Relaxed surfaces of Zr4Ga3Ge (Pmm2)

Miller indices refer to the conventional cell with roughly a = 3.9 Å, b = 3.9 Å, c = 10.3 Å. A slab's termination, or an adsorbate's site, needn't be the most stable one. Unless it was free, the lattice is the bulk crystal's, which may come from another functional.

A (001) slab (6 Ga, 2 Ge and 8 Zr atoms), relaxed in r2SCAN with the first 8 atoms held:
16
Lattice="3.8377 0 0 0 3.901 0 0 0 33.1948" pbc="T T F"
Zr 0 0 12.591
Ge 1.919 1.951 13.211
Ga 0 1.951 14.928
Zr 1.919 0 15.499
Zr 0 1.951 17.696
Ga 1.919 0 18.326
Ga 0 0 19.979
Zr 1.919 1.951 20.62
Zr 0 1.951 7.697
Ga 1.919 0 8.045
Ga 0 0 9.809
Zr 1.919 1.951 10.397
Zr 0 0 22.829
Ge 1.919 1.951 23.377
Ga 0 1.951 25.263
Zr 1.919 0 25.474

A (001) slab (6 Ga, 2 Ge and 8 Zr atoms), relaxed in r2SCAN with the first 8 atoms held:
16
Lattice="3.8377 0 0 0 3.901 0 0 0 33.2245" pbc="T T F"
Zr 0 1.951 12.605
Ga 1.919 0 13.236
Ga 0 0 14.889
Zr 1.919 1.951 15.529
Zr 0 0 17.696
Ge 1.919 1.951 18.316
Ga 0 1.951 20.033
Zr 1.919 0 20.604
Zr 0 0 7.72
Ge 1.919 1.951 7.94
Ga 0 1.951 9.87
Zr 1.919 0 10.355
Zr 0 1.951 22.825
Ga 1.919 0 23.405
Ga 0 0 25.169
Zr 1.919 1.951 25.519

A (111) slab (12 Ga, 4 Ge and 16 Zr atoms), relaxed in r2SCAN with the first 16 atoms held:
32
Lattice="5.4723 0 0 2.6914 10.5562 0 0 0 23.8197" pbc="T T F"
Ga 2.781 6.421 10.142
Ga 4.171 1.187 10.154
Zr 1.435 1.739 10.302
Zr 5.517 7.039 10.308
Zr 4.171 3.86 10.872
Zr 2.781 9.131 10.87
Ga 1.435 4.469 11.035
Ge 5.517 9.73 11.03
Ga 1.48 0.478 12.797
Ga 5.562 5.712 12.785
Zr 4.216 1.03 12.945
Zr 2.826 6.33 12.951
Zr 1.48 3.151 13.514
Zr 5.562 8.422 13.512
Ga 4.216 3.76 13.677
Ge 2.826 9.021 13.673
Ga 1.519 1.843 7.424
Ga 5.586 7.148 7.446
Zr 4.171 2.451 7.779
Zr 2.777 7.747 7.787
Ga 4.084 5.23 8.221
Ge 2.712 10.472 8.18
Zr 1.319 4.54 8.294
Zr 5.438 9.835 8.312
Zr 1.608 0.327 15.529
Zr 5.677 5.64 15.517
Ga 2.921 4.976 15.613
Ga 7.021 10.259 15.686
Zr 4.248 2.455 16.031
Zr 2.905 7.741 16.006
Ga 1.45 3.033 16.378
Ge 5.568 8.293 16.373

A (110) slab (12 Ga, 4 Ge and 16 Zr atoms), relaxed in r2SCAN with the first 16 atoms held:
32
Lattice="5.4723 0 0 0 10.1955 0 0 0 24.5753" pbc="T T F"
Ge 0.045 0.613 10.236
Ga 2.781 7.382 10.236
Zr 0.045 8.022 10.236
Zr 2.781 10.189 10.236
Ga 4.171 2.33 11.604
Zr 1.435 2.902 11.604
Zr 4.171 5.098 11.604
Ga 1.435 5.729 11.604
Ge 2.826 0.613 12.972
Ga 0.09 7.382 12.972
Zr 2.826 8.022 12.972
Zr 0.09 10.189 12.972
Ga 1.48 2.33 14.339
Zr 4.216 2.902 14.339
Zr 1.48 5.098 14.339
Ga 4.216 5.729 14.339
Ge 2.778 0.666 7.448
Ga 0.057 7.377 7.44
Zr 2.714 8.109 7.642
Zr 5.421 10.142 7.657
Ga 1.286 2.352 8.601
Ga 4.04 5.719 8.664
Zr 4.011 2.874 8.944
Zr 1.287 5.139 8.939
Zr 2.952 0.024 15.613
Zr 0.233 7.991 15.637
Ge 0.208 0.576 15.918
Ga 2.955 7.406 15.902
Zr 4.29 4.994 16.938
Zr 1.541 2.987 16.954
Ga 4.178 2.21 17.145
Ga 1.468 5.766 17.129

A (112) slab (15 Ga, 5 Ge and 20 Zr atoms), relaxed in r2SCAN with the first 16 atoms held:
40
Lattice="5.4723 0 0 -0.0896 11.5709 0 0 0 26.2628" pbc="T T F"
Ga 1.39 10.39 11.138
Zr 2.781 7.684 11.238
Zr 4.127 10.894 11.408
Ge 0.045 8.23 11.531
Ga 0.09 3.917 12.321
Zr 1.48 1.258 12.447
Zr 2.826 4.481 12.624
Ga 4.216 1.813 12.745
Ga 4.171 9.096 13.548
Zr 0.09 6.39 13.648
Zr 1.435 9.6 13.819
Ge 2.826 6.936 13.942
Ga 2.871 2.623 14.732
Zr 4.171 11.535 14.857
Zr 0.134 3.187 15.035
Ga 1.525 0.52 15.155
Ga 0.041 6.557 7.429
Zr 1.283 3.994 7.775
Ga 4.037 4.501 7.792
Zr 2.706 7.027 7.952
Ga 4.316 0.067 8.617
Zr -0.039 8.957 8.908
Ge 2.712 9.601 8.933
Zr 1.487 0.592 9.111
Zr 4.19 2.536 9.93
Ga 2.804 5.186 9.954
Zr 0.057 5.784 10.206
Ga 1.443 3.092 10.325
Ga 1.468 7.824 15.966
Zr 2.865 5.099 16.057
Ge 0.115 5.669 16.296
Zr 4.198 8.309 16.323
Zr 1.449 10.282 17.159
Ga 0.229 1.269 17.307
Zr 2.984 1.924 17.385
Ga 4.109 10.81 17.627
Zr 0.239 3.87 18.292
Ga 4.365 6.4 18.542
Zr 1.623 6.818 18.474
Ge 2.913 4.303 18.811

A (110) slab (24 Ga, 8 Ge and 32 Zr atoms), relaxed in r2SCAN:
64
Lattice="5.4723 0 0 0 20.391 0 0 0 25.9432" pbc="T T F"
Ga 1.508 2.24 7.482
Ga 4.193 5.769 7.503
Zr 4.139 3.001 7.728
Zr 1.361 5.01 7.74
Ge 5.466 0.613 8.685
Ga 2.695 7.391 8.72
Ga 2.853 17.602 8.742
Ge 0.067 10.801 8.786
Zr 2.724 0.017 8.992
Zr 5.417 8.019 9.024
Zr 2.726 10.156 9.036
Zr 0.044 18.267 8.978
Ga 4.072 12.549 9.858
Ga 1.365 15.912 9.944
Zr 1.42 2.918 10.276
Zr 4.161 5.085 10.278
Zr 1.329 13.043 10.274
Zr 4.089 15.344 10.251
Ga 4.181 2.3 10.369
Ga 1.442 5.752 10.358
Zr 2.843 18.213 11.527
Zr 2.831 8.024 11.588
Zr 0.089 10.186 11.576
Ge 2.835 10.826 11.64
Ga 0.117 17.558 11.603
Zr 0.087 20.381 11.583
Ge 2.813 0.608 11.657
Ga 0.081 7.379 11.7
Zr 4.241 13.098 12.81
Zr 1.518 15.292 12.817
Ga 4.235 15.914 12.935
Ga 1.474 2.333 12.991
Ga 4.197 5.718 13.008
Ga 1.486 12.529 12.952
Zr 4.191 2.903 13.133
Zr 1.442 5.096 13.126
Ga 2.879 17.575 14.243
Ge 0.125 0.631 14.303
Ga 2.843 7.363 14.34
Ge 0.147 10.803 14.286
Zr 0.117 8.017 14.416
Zr 2.873 10.186 14.36
Zr 0.129 18.22 14.356
Zr 2.871 20.381 14.367
Ga 4.252 12.496 15.574
Ga 1.518 15.948 15.585
Zr 1.631 2.848 15.669
Zr 4.343 5.148 15.692
Zr 1.54 13.113 15.667
Zr 4.272 15.281 15.665
Ga 1.595 5.716 15.999
Ga 4.36 2.354 16.085
Zr 3.016 18.215 16.919
Zr 0.234 20.351 16.907
Zr 2.916 8.071 16.965
Zr 0.236 10.212 16.951
Ge 2.894 0.605 17.157
Ga 0.108 7.407 17.201
Ga 0.265 17.586 17.223
Ge 2.966 10.808 17.258
Zr 4.293 13.197 18.215
Zr 1.599 15.206 18.203
Ga 4.239 15.964 18.441
Ga 1.452 12.435 18.461
